Relaxed crystal structures

Mg3TeSe2 (Cc), relaxed in r2SCAN:
{"group": "Cc", "cell": {"a": 7.487, "b": 12.983, "c": 7.479, "beta": 109.31}, "sites": [["Mg", "4a", 0, 0.0825, 0], ["Mg", "4a", 0.026, 0.2392, 0.5017], ["Mg", "4a", 0.0308, 0.4058, 0.022], ["Te", "4a", 0.3933, 0.086, 0.1308], ["Se", "4a", 0.3928, 0.2542, 0.6337], ["Se", "4a", 0.3945, 0.4175, 0.1331]]}
